Relaxed crystal structures

SmMoO4Cl (C2/m), relaxed in r2SCAN:
{"group": "C2/m", "cell": {"a": 10.386, "b": 7.387, "c": 6.925, "beta": 106.81}, "sites": [["Sm", "4i", 0.2228, 0, 0.1128], ["Mo", "4i", 0.3625, 0, 0.7323], ["O", "4i", 0.294, 0, 0.4711], ["O", "4i", 0.4619, 0, 0.2062], ["O", "8j", 0.1966, 0.3142, 0.151], ["Cl", "4i", 0.0107, 0, 0.7623]]}

Hg2MoO4 (C2/c), relaxed in r2SCAN:
{"group": "C2/c", "cell": {"a": 10.006, "b": 11.773, "c": 4.923, "beta": 127.47}, "sites": [["Hg", "8f", 0.3577, 0.1089, 0.1956], ["Mo", "4e", 0, 0.1006, 0.25], ["O", "8f", 0.1352, 0.0481, 0.1259], ["O", "8f", 0.1408, 0.1923, 0.584]]}

Lu2MoO6 (I-42m), relaxed in r2SCAN:
{"group": "I-42m", "cell": {"a": 4.018, "c": 15.143}, "sites": [["Lu", "4e", 0, 0, 0.3146], ["Mo", "2a", 0, 0, 0], ["O", "4d", 0, 0.5, 0.25], ["O", "8i", 0.2453, 0.2453, 0.0716]]}

Bi2MoO6 (I-42m), relaxed in r2SCAN:
{"group": "I-42m", "cell": {"a": 4.21, "c": 15.909}, "sites": [["Bi", "4e", 0, 0, 0.3195], ["Mo", "2a", 0, 0, 0], ["O", "4d", 0, 0.5, 0.25], ["O", "8i", 0.2348, 0.2348, 0.0677]]}

PbHgMoO5 (C2/c), relaxed in r2SCAN:
{"group": "C2/c", "cell": {"a": 7.588, "b": 10.948, "c": 7.013, "beta": 113.01}, "sites": [["Pb", "4e", 0, 0.1998, 0.25], ["Hg", "4b", 0, 0.5, 0], ["Mo", "4e", 0, 0.8302, 0.25], ["O", "4e", 0, 0.4058, 0.25], ["O", "8f", 0.1532, 0.0793, 0.9518], ["O", "8f", 0.1318, 0.2615, 0.6377]]}

PbHgMoO5 (P-1), relaxed in r2SCAN:
{"group": "P-1", "cell": {"a": 6.618, "b": 6.608, "c": 7.163, "alpha": 101.62, "beta": 104.21, "gamma": 110.35}, "sites": [["Pb", "2i", 0.7831, 0.1852, 0.2496], ["Hg", "1e", 0.5, 0.5, 0], ["Hg", "1h", 0.5, 0.5, 0.5], ["Mo", "2i", 0.1706, 0.8295, 0.2489], ["O", "2i", 0.5796, 0.4, 0.2508], ["O", "2i", 0.2846, 0.057, 0.4747], ["O", "2i", 0.9159, 0.8215, 0.0979], ["O", "2i", 0.3656, 0.8588, 0.1056], ["O", "2i", 0.113, 0.5766, 0.3185]]}

Hg2MoO5 (P-1), relaxed in r2SCAN:
{"group": "P-1", "cell": {"a": 6.408, "b": 5.92, "c": 7.418, "alpha": 99.97, "beta": 99.1, "gamma": 105.21}, "sites": [["Hg", "2i", 0.7374, 0.1339, 0.2216], ["Hg", "1e", 0.5, 0.5, 0], ["Hg", "1h", 0.5, 0.5, 0.5], ["Mo", "2i", 0.134, 0.8091, 0.2657], ["O", "2i", 0.5407, 0.3656, 0.2418], ["O", "2i", 0.2593, 0.0183, 0.4783], ["O", "2i", 0.8849, 0.8632, 0.151], ["O", "2i", 0.3269, 0.8214, 0.1166], ["O", "2i", 0.0706, 0.5207, 0.3085]]}

PbHgMoO5 (P-1), relaxed in r2SCAN:
{"group": "P-1", "cell": {"a": 6.123, "b": 7.466, "c": 7.496, "alpha": 80.52, "beta": 109.95, "gamma": 129.65}, "sites": [["Pb", "2i", 0.124, 0.0037, 0.2855], ["Hg", "1d", 0.5, 0, 0], ["Hg", "1e", 0.5, 0.5, 0], ["Mo", "2i", 0.2044, 0.5418, 0.3519], ["O", "2i", 0.3009, 0.149, 0.0107], ["O", "2i", 0.9814, 0.2357, 0.2878], ["O", "2i", 1.0814, 0.6755, 0.173], ["O", "2i", 0.5587, 0.6709, 0.3408], ["O", "2i", 0.2888, 0.6454, 0.5829]]}
